Relaxed crystal structures

AgZn2AlTe4 (I-42m), relaxed in r2SCAN+rVV10:
{"group": "I-42m", "cell": {"a": 6.202, "c": 12.129}, "sites": [["Ag", "2a", 0, 0, 0], ["Zn", "4d", 0, 0.5, 0.25], ["Al", "2b", 0, 0, 0.5], ["Te", "8i", 0.2406, 0.2406, 0.3719]]}

ZnAlSbTe (R3m), relaxed in r2SCAN+rVV10:
{"group": "R3m", "cell": {"a": 4.33, "c": 21.197}, "sites": [["Zn", "3a", 0, 0, 0], ["Al", "3a", 0, 0, 0.4969], ["Sb", "3a", 0, 0, 0.1229], ["Te", "3a", 0, 0, 0.6225]]}

ZnAlSbTe (Pmm2), relaxed in r2SCAN+rVV10:
{"group": "Pmm2", "cell": {"a": 4.356, "b": 4.334, "c": 6.082}, "sites": [["Zn", "1a", 0, 0, 0], ["Te", "1b", 0, 0.5, 0.2653], ["Al", "1d", 0.5, 0.5, 0.5289], ["Sb", "1c", 0.5, 0, 0.7725]]}
